Relaxed structures from a DFT study of an adlayer of NH3 on Si-terminated hexagonal MoSi2(10-11)

They can include metastable forms and reference structures, such as a clean host or a free molecule. Learned potentials proposed many of the starting structures, and made any amorphous part.

A slab (H3Mo18NSi42), relaxed in rev-vdW-DF2 with the first 27 atoms held:
64
Lattice="10.3614 0 0 -1.1248 10.3002 0 0 0 22.5" pbc="T T F"
Si 4.466 0.665 6
Si 9.451 2.389 6.018
Si 7.545 4.098 6
Si 2.169 5.822 6.018
Si 0.262 7.532 6
Si 5.248 9.255 6.018
Si 1.502 1.751 6.596
Si 4.58 5.184 6.596
Si 7.659 8.617 6.596
Si 7.383 1.099 7.139
Mo 5.476 2.832 7.148
Si 0.1 4.532 7.139
Mo 8.555 6.265 7.148
Si 3.179 7.965 7.139
Mo 1.273 9.699 7.148
Mo 9.818 0.487 7.717
Mo 2.536 3.92 7.717
Mo 5.614 7.354 7.717
Si 3.408 1.566 8.296
Mo 8.417 3.292 8.287
Si 6.487 4.999 8.296
Mo 1.134 6.726 8.287
Si -0.796 8.433 8.296
Mo 4.213 10.159 8.287
Si 0.491 2.657 8.839
Si 3.57 6.09 8.839
Si 6.649 9.524 8.839
Si 1.391 0.37 9.372
Si 6.362 2.104 9.434
Si 4.468 3.804 9.369
Si 9.439 5.542 9.423
Si 7.547 7.236 9.377
Si 2.161 8.971 9.43
Si 8.78 1.466 10.063
Si 1.488 4.913 10.073
Si 4.565 8.354 10.088
Mo 2.335 2.555 10.486
Mo 5.426 5.993 10.478
Mo 8.498 9.419 10.48
Si 4.274 0.842 10.583
Si 7.348 4.263 10.62
Si 0.071 7.7 10.586
Mo 9.793 3.632 11.13
Mo 6.708 0.197 11.204
Mo 2.502 7.062 11.18
Mo 5.246 3.06 11.593
Mo 8.34 6.476 11.618
Mo 1.052 9.919 11.613
Si 0.296 1.281 11.836
Si 3.381 4.711 11.818
Si 6.473 8.135 11.837
Si 0.385 5.821 12.217
Si 3.451 9.295 12.239
Si 7.64 2.39 12.275
Si 3.229 1.729 12.83
Si 1.482 3.45 12.827
Si 6.218 5.176 12.816
Si 4.543 6.906 12.823
Si 9.408 8.577 12.818
Si 7.668 10.265 12.81
N 8.036 2.788 14.188
H 8.009 3.817 14.291
H 8.972 2.444 14.447
H 7.33 2.377 14.812

A slab (H3Mo18NSi42), relaxed in rev-vdW-DF2 with the first 27 atoms held:
64
Lattice="10.3614 0 0 -1.1248 10.3002 0 0 0 22.5" pbc="T T F"
Si 4.466 0.665 6
Si 9.451 2.389 6.018
Si 7.545 4.098 6
Si 2.169 5.822 6.018
Si 0.262 7.532 6
Si 5.248 9.255 6.018
Si 1.502 1.751 6.596
Si 4.58 5.184 6.596
Si 7.659 8.617 6.596
Si 7.383 1.099 7.139
Mo 5.476 2.832 7.148
Si 0.1 4.532 7.139
Mo 8.555 6.265 7.148
Si 3.179 7.965 7.139
Mo 1.273 9.699 7.148
Mo 9.818 0.487 7.717
Mo 2.536 3.92 7.717
Mo 5.614 7.354 7.717
Si 3.408 1.566 8.296
Mo 8.417 3.292 8.287
Si 6.487 4.999 8.296
Mo 1.134 6.726 8.287
Si -0.796 8.433 8.296
Mo 4.213 10.159 8.287
Si 0.491 2.657 8.839
Si 3.57 6.09 8.839
Si 6.649 9.524 8.839
Si 1.385 0.373 9.378
Si 6.367 2.113 9.42
Si 4.466 3.804 9.377
Si 9.444 5.514 9.421
Si 7.551 7.234 9.381
Si 2.167 8.975 9.423
Si 8.773 1.478 10.08
Si 1.497 4.909 10.08
Si 4.554 8.334 10.057
Mo 2.35 2.559 10.482
Mo 5.422 5.986 10.481
Si 0.103 7.666 10.504
Si 4.263 0.841 10.572
Si 7.363 4.264 10.581
Mo 8.49 9.4 10.555
Mo 6.666 0.203 11.125
Mo 9.791 3.625 11.18
Mo 2.514 7.055 11.188
Mo 5.269 3.05 11.614
Mo 8.353 6.464 11.627
Mo 1.08 9.905 11.611
Si 3.397 4.704 11.838
Si 6.424 8.111 11.755
Si 0.356 1.272 11.881
Si 0.412 5.803 12.227
Si 3.481 9.28 12.214
Si 7.647 2.434 12.283
Si 8.65 0.215 12.655
Si -0.652 8.37 12.708
Si 3.239 1.741 12.82
Si 1.492 3.439 12.847
Si 6.299 5.154 12.81
Si 4.6 6.885 12.848
H 7.081 8.73 14.385
N 7.344 9.729 14.472
H 8.217 9.789 15.011
H 6.595 10.222 14.975

A slab (H12Mo18N4Si42), relaxed in rev-vdW-DF2 with the first 27 atoms held:
76
Lattice="10.3614 0 0 -1.1248 10.3002 0 0 0 22.5" pbc="T T F"
Si 4.466 0.665 6
Si 9.451 2.389 6.018
Si 7.545 4.098 6
Si 2.169 5.822 6.018
Si 0.262 7.532 6
Si 5.248 9.255 6.018
Si 1.502 1.751 6.596
Si 4.58 5.184 6.596
Si 7.659 8.617 6.596
Si 7.383 1.099 7.139
Mo 5.476 2.832 7.148
Si 0.1 4.532 7.139
Mo 8.555 6.265 7.148
Si 3.179 7.965 7.139
Mo 1.273 9.699 7.148
Mo 9.818 0.487 7.717
Mo 2.536 3.92 7.717
Mo 5.614 7.354 7.717
Si 3.408 1.566 8.296
Mo 8.417 3.292 8.287
Si 6.487 4.999 8.296
Mo 1.134 6.726 8.287
Si -0.796 8.433 8.296
Mo 4.213 10.159 8.287
Si 0.491 2.657 8.839
Si 3.57 6.09 8.839
Si 6.649 9.524 8.839
Si 1.388 0.36 9.377
Si 6.366 2.089 9.421
Si 4.469 3.79 9.382
Si 9.45 5.544 9.417
Si 7.544 7.231 9.369
Si 2.164 8.976 9.422
Si 8.791 1.459 10.046
Si 1.495 4.889 10.024
Si 4.587 8.327 10.054
Mo 2.348 2.547 10.495
Si 7.383 4.222 10.524
Mo 5.411 5.96 10.539
Mo 8.514 9.413 10.486
Si 4.284 0.83 10.596
Si 0.068 7.694 10.591
Mo 6.735 0.193 11.137
Mo 9.812 3.627 11.15
Mo 2.497 7.073 11.14
Mo 5.268 3.037 11.619
Mo 8.35 6.469 11.587
Mo 1.053 9.912 11.605
Si 0.278 1.254 11.834
Si 3.311 4.66 11.775
Si 6.479 8.125 11.873
Si 0.384 5.814 12.228
Si 7.688 2.364 12.267
Si 3.447 9.288 12.276
Si 6.528 5.009 12.675
Si 4.465 6.995 12.663
Si 3.159 1.713 12.81
Si 1.459 3.408 12.84
Si 9.341 8.588 12.812
Si 7.625 10.273 12.822
H 4.974 0.566 14.135
N 8.151 2.719 14.232
N 0.61 6.207 14.202
N 3.934 9.83 14.168
H 0.781 7.226 14.252
H 4.916 9.57 14.341
H 9.133 2.443 14.376
H 8.044 3.738 14.361
H 4.094 5.116 14.377
N 4.391 6.101 14.525
H 1.393 5.659 14.582
H -0.258 5.994 14.709
H 7.542 2.223 14.895
H 5.337 6.08 14.936
H 3.309 9.475 14.904
H 3.736 6.568 15.169

A slab (H12Mo18N4Si42), relaxed in rev-vdW-DF2 with the first 27 atoms held:
76
Lattice="10.3614 0 0 -1.1248 10.3002 0 0 0 22.5" pbc="T T F"
Si 4.466 0.665 6
Si 9.451 2.389 6.018
Si 7.545 4.098 6
Si 2.169 5.822 6.018
Si 0.262 7.532 6
Si 5.248 9.255 6.018
Si 1.502 1.751 6.596
Si 4.58 5.184 6.596
Si 7.659 8.617 6.596
Si 7.383 1.099 7.139
Mo 5.476 2.832 7.148
Si 0.1 4.532 7.139
Mo 8.555 6.265 7.148
Si 3.179 7.965 7.139
Mo 1.273 9.699 7.148
Mo 9.818 0.487 7.717
Mo 2.536 3.92 7.717
Mo 5.614 7.354 7.717
Si 3.408 1.566 8.296
Mo 8.417 3.292 8.287
Si 6.487 4.999 8.296
Mo 1.134 6.726 8.287
Si -0.796 8.433 8.296
Mo 4.213 10.159 8.287
Si 0.491 2.657 8.839
Si 3.57 6.09 8.839
Si 6.649 9.524 8.839
Si 1.388 0.367 9.381
Si 6.359 2.112 9.416
Si 4.467 3.802 9.376
Si 9.444 5.538 9.433
Si 7.542 7.233 9.376
Si 2.155 8.973 9.428
Si 4.58 8.336 10.048
Si 8.774 1.482 10.068
Si 1.505 4.906 10.062
Mo 2.348 2.555 10.489
Mo 5.403 5.993 10.478
Mo 8.497 9.421 10.497
Si 4.271 0.823 10.624
Si 7.351 4.273 10.56
Si 0.066 7.7 10.621
Mo 6.719 0.211 11.111
Mo 2.525 7.07 11.14
Mo 9.793 3.632 11.198
Mo 5.269 3.05 11.614
Mo 8.308 6.474 11.603
Mo 1.044 9.915 11.61
Si 0.294 1.262 11.838
Si 6.417 8.137 11.834
Si 3.379 4.702 11.855
Si 7.657 2.412 12.195
Si 3.453 9.227 12.244
Si 0.359 5.838 12.259
Si 8.726 0.045 12.832
Si 3.159 1.721 12.827
Si 1.474 3.421 12.815
Si 9.269 8.587 12.841
Si 6.4 5.097 12.87
Si 4.609 6.817 12.853
H 5.043 0.47 14.133
N 3.962 9.735 14.115
N 0.799 6.272 14.167
H 0.716 7.304 14.216
H 4.927 9.422 14.298
H 1.768 5.984 14.365
H 9.461 3.269 14.537
H 0.147 5.848 14.839
H 3.321 9.358 14.825
N 6.436 4.627 14.872
H 5.597 4.065 15.064
H 7.295 4.079 15.135
H 8.732 2.053 15.314
N 8.938 3.055 15.4
H 6.391 5.489 15.425
H 9.603 3.139 16.174

A slab (H12Mo18N4Si42), relaxed in rev-vdW-DF2 with the first 27 atoms held:
76
Lattice="10.3614 0 0 -1.1248 10.3002 0 0 0 22.5" pbc="T T F"
Si 4.466 0.665 6
Si 9.451 2.389 6.018
Si 7.545 4.098 6
Si 2.169 5.822 6.018
Si 0.262 7.532 6
Si 5.248 9.255 6.018
Si 1.502 1.751 6.596
Si 4.58 5.184 6.596
Si 7.659 8.617 6.596
Si 7.383 1.099 7.139
Mo 5.476 2.832 7.148
Si 0.1 4.532 7.139
Mo 8.555 6.265 7.148
Si 3.179 7.965 7.139
Mo 1.273 9.699 7.148
Mo 9.818 0.487 7.717
Mo 2.536 3.92 7.717
Mo 5.614 7.354 7.717
Si 3.408 1.566 8.296
Mo 8.417 3.292 8.287
Si 6.487 4.999 8.296
Mo 1.134 6.726 8.287
Si -0.796 8.433 8.296
Mo 4.213 10.159 8.287
Si 0.491 2.657 8.839
Si 3.57 6.09 8.839
Si 6.649 9.524 8.839
Si 1.386 0.37 9.377
Si 6.37 2.086 9.427
Si 4.464 3.793 9.39
Si 9.452 5.543 9.418
Si 7.542 7.233 9.376
Si 2.158 8.981 9.413
Si 1.497 4.886 10.025
Si 8.792 1.464 10.062
Si 4.568 8.351 10.075
Mo 2.334 2.551 10.491
Si 7.389 4.229 10.509
Mo 8.516 9.417 10.489
Si 4.289 0.825 10.555
Mo 5.409 5.965 10.555
Si 0.067 7.693 10.6
Mo 2.489 7.074 11.094
Mo 6.722 0.201 11.197
Mo 9.814 3.625 11.151
Mo 5.259 3.03 11.629
Mo 8.35 6.469 11.595
Mo 1.071 9.913 11.607
Si 3.302 4.679 11.785
Si 0.296 1.26 11.859
Si 6.491 8.123 11.867
Si 0.384 5.797 12.217
Si 7.69 2.388 12.283
Si 3.437 9.33 12.293
Si 4.422 7.102 12.643
Si 6.552 4.976 12.668
Si 3.288 1.677 12.832
Si 9.349 8.594 12.817
Si 7.632 10.258 12.827
Si 1.516 3.39 12.877
N 0.701 6.232 14.161
H 0.907 7.244 14.181
N 8.098 2.648 14.267
H 9.084 2.393 14.421
H 7.95 3.65 14.464
H 4.16 5.337 14.468
H 1.488 5.662 14.502
N 4.502 6.316 14.504
H -0.145 6.05 14.715
H 2.13 0.508 14.826
H 5.486 6.293 14.817
N 3.02 1.023 14.87
H 7.486 2.079 14.864
H 3.77 0.368 15.122
H 3.938 6.872 15.159
H 2.953 1.789 15.549

A slab (H12Mo18N4Si42), relaxed in rev-vdW-DF2 with the first 27 atoms held:
76
Lattice="10.3614 0 0 -1.1248 10.3002 0 0 0 22.5" pbc="T T F"
Si 4.466 0.665 6
Si 9.451 2.389 6.018
Si 7.545 4.098 6
Si 2.169 5.822 6.018
Si 0.262 7.532 6
Si 5.248 9.255 6.018
Si 1.502 1.751 6.596
Si 4.58 5.184 6.596
Si 7.659 8.617 6.596
Si 7.383 1.099 7.139
Mo 5.476 2.832 7.148
Si 0.1 4.532 7.139
Mo 8.555 6.265 7.148
Si 3.179 7.965 7.139
Mo 1.273 9.699 7.148
Mo 9.818 0.487 7.717
Mo 2.536 3.92 7.717
Mo 5.614 7.354 7.717
Si 3.408 1.566 8.296
Mo 8.417 3.292 8.287
Si 6.487 4.999 8.296
Mo 1.134 6.726 8.287
Si -0.796 8.433 8.296
Mo 4.213 10.159 8.287
Si 0.491 2.657 8.839
Si 3.57 6.09 8.839
Si 6.649 9.524 8.839
Si 1.395 0.362 9.366
Si 6.332 2.108 9.432
Si 4.46 3.789 9.395
Si 9.439 5.541 9.413
Si 7.546 7.237 9.353
Si 2.176 8.977 9.408
Si 8.732 1.481 10.019
Si 1.501 4.876 10.044
Si 4.575 8.331 10.038
Mo 5.425 5.986 10.478
Mo 8.515 9.432 10.492
Mo 2.342 2.506 10.562
Si 7.349 4.268 10.561
Si 0.075 7.666 10.572
Si 4.26 0.842 10.768
Mo 6.725 0.188 11.144
Mo 9.772 3.658 11.136
Mo 2.515 7.044 11.143
Mo 8.323 6.513 11.574
Mo 1.009 9.823 11.572
Mo 5.35 3.107 11.659
Si 0.206 1.293 11.772
Si 3.354 4.658 11.815
Si 6.427 8.144 11.797
Si 7.746 2.403 12.199
Si 0.342 5.845 12.254
Si 3.47 9.163 12.271
Si 8.727 0.061 12.826
Si 1.381 3.479 12.789
Si 6.4 5.244 12.793
Si 4.518 6.794 12.787
Si 9.27 8.578 12.796
Si 2.115 1.309 13.23
N 4.969 2.603 13.919
H 4.027 2.225 14.126
H 5.681 1.936 14.235
N 0.64 6.202 14.205
N 3.521 9.454 14.228
H 0.512 7.222 14.322
H 4.263 0.09 14.432
H 5.081 3.465 14.461
H 1.591 5.914 14.472
H 2.845 8.789 14.626
H 4.451 9.288 14.713
H -0.056 5.707 14.777
H 6.79 9.117 15.113
H 6.013 7.682 15.216
N 5.983 8.652 15.553
H 6.149 8.636 16.562
